Relaxed surfaces of KTiTe2 (R-3m)

Miller indices refer to the conventional cell with roughly a = 4.1 Å, c = 24.8 Å. A slab's termination, or an adsorbate's site, needn't be the most stable one. Unless it was free, the lattice is the bulk crystal's, which may come from another functional.

A (10-14) slab (8 K, 16 Te and 8 Ti atoms), relaxed in r2SCAN:
32
Lattice="4.1528 0 0 0 18.8778 0 0 0 25.3253" pbc="T T F"
Te 2.076 2.854 7.657
K 0 9.368 7.731
Te 2.076 12.293 7.657
K 0 18.807 7.731
Te 2.076 6.543 8.178
Te 2.076 15.982 8.178
Ti 0 4.613 8.459
Ti 0 14.052 8.459
K 2.076 1.719 10.908
K 2.076 11.158 10.908
Ti 2.076 6.477 11.016
Ti 2.076 15.916 11.016
Te 0 4.506 11.136
Te 0 13.945 11.136
Te 0 8.409 11.311
Te 0 17.848 11.311
Te 2.076 6.511 14.014
Te 2.076 15.95 14.014
Te 2.076 0.975 14.189
Te 2.076 10.414 14.189
Ti 0 8.444 14.31
Ti 0 17.882 14.31
K 0 3.762 14.417
K 0 13.201 14.417
Ti 2.076 0.869 16.867
Ti 2.076 10.307 16.867
Te 0 8.377 17.148
Te 0 17.816 17.148
K 2.076 5.552 17.594
K 2.076 14.991 17.594
Te 0 2.627 17.668
Te 0 12.066 17.668

A (11-20) slab (10 K, 20 Te and 10 Ti atoms), relaxed in r2SCAN:
40
Lattice="7.1928 0 0 -2.3976 16.2602 0 0 0 23.8656" pbc="T T F"
K 3.596 0 7.302
K -1.199 8.13 7.302
Te 6.289 2.707 7.541
Te 3.302 5.424 7.541
Te 1.494 10.837 7.541
Te -1.494 13.554 7.541
Ti 1.199 4.065 8.439
Ti 3.596 12.195 8.439
K 0 0 9.671
Ti 4.795 4.065 9.719
K 2.398 8.13 9.671
Ti 0 12.195 9.719
Te 2.503 2.346 9.938
Te -0.105 5.784 9.938
Te 4.901 10.476 9.938
Te 2.292 13.914 9.938
K 3.596 0 11.933
Te 6.012 2.525 11.933
Ti 1.199 4.065 11.933
Te 3.579 5.605 11.933
K -1.199 8.13 11.933
Te 1.216 10.655 11.933
Ti 3.596 12.195 11.933
Te -1.216 13.735 11.933
Te 2.503 2.346 13.928
Te -0.105 5.784 13.928
Te 4.901 10.476 13.928
Te 2.292 13.914 13.928
Ti 4.795 4.065 14.147
Ti 0 12.195 14.147
K 0 0 14.194
K 2.398 8.13 14.194
Ti 1.199 4.065 15.426
Ti 3.596 12.195 15.426
Te 6.289 2.707 16.325
Te 3.302 5.424 16.325
Te 1.494 10.837 16.325
Te -1.494 13.554 16.325
K 3.596 0 16.563
K -1.199 8.13 16.563

A (11-23) slab (12 K, 24 Te and 12 Ti atoms), relaxed in r2SCAN with the first 18 atoms held:
48
Lattice="7.1928 0 0 -2.3976 16.7822 0 0 0 27.6309" pbc="T T F"
K 5.994 7.363 11.804
K 4.795 15.755 11.804
Te 2.398 1.392 12.422
Te 1.199 9.783 12.422
Ti 4.795 2.911 12.81
Ti 3.596 11.302 12.81
Te 0 4.43 13.198
Te -1.199 12.821 13.198
K 2.398 6.85 13.815
K 1.199 15.241 13.815
Te 5.994 0.878 14.433
Te 4.795 9.269 14.433
Ti 1.199 2.397 14.821
Ti 0 10.788 14.821
Te 3.596 3.916 15.209
Te 2.398 12.307 15.209
K 5.994 6.336 15.827
K 4.795 14.727 15.827
K 6.928 1.448 7.287
Te 2.831 2.575 8.218
Te 1.145 11.543 8.292
Te 4.585 14.558 8.304
Te -0.281 5.185 8.881
K 1.071 15.795 8.967
K 2.178 8.185 9.174
Ti 3.375 12.487 9.327
Ti 4.802 3.745 9.534
Te 4.875 10.473 10.309
Te 6.066 1.706 10.575
Ti 1.283 3.392 10.729
Ti 0.217 11.758 10.93
Te 3.467 5.114 11.318
Te 2.302 13.508 11.474
Te 1.294 8.583 16.157
Te 2.527 0.194 16.313
Ti 3.38 10.333 16.701
Ti 4.711 1.916 16.902
Te -0.072 3.602 17.056
Te -1.279 11.617 17.322
Ti 1.192 1.564 18.097
Ti 0.222 9.603 18.304
K 1.419 13.906 18.457
Te 6.275 0.124 18.749
K 2.525 6.296 18.663
Te -0.989 7.532 19.327
Te 2.451 10.547 19.339
Te 3.163 2.734 19.413
K 6.259 3.86 20.344
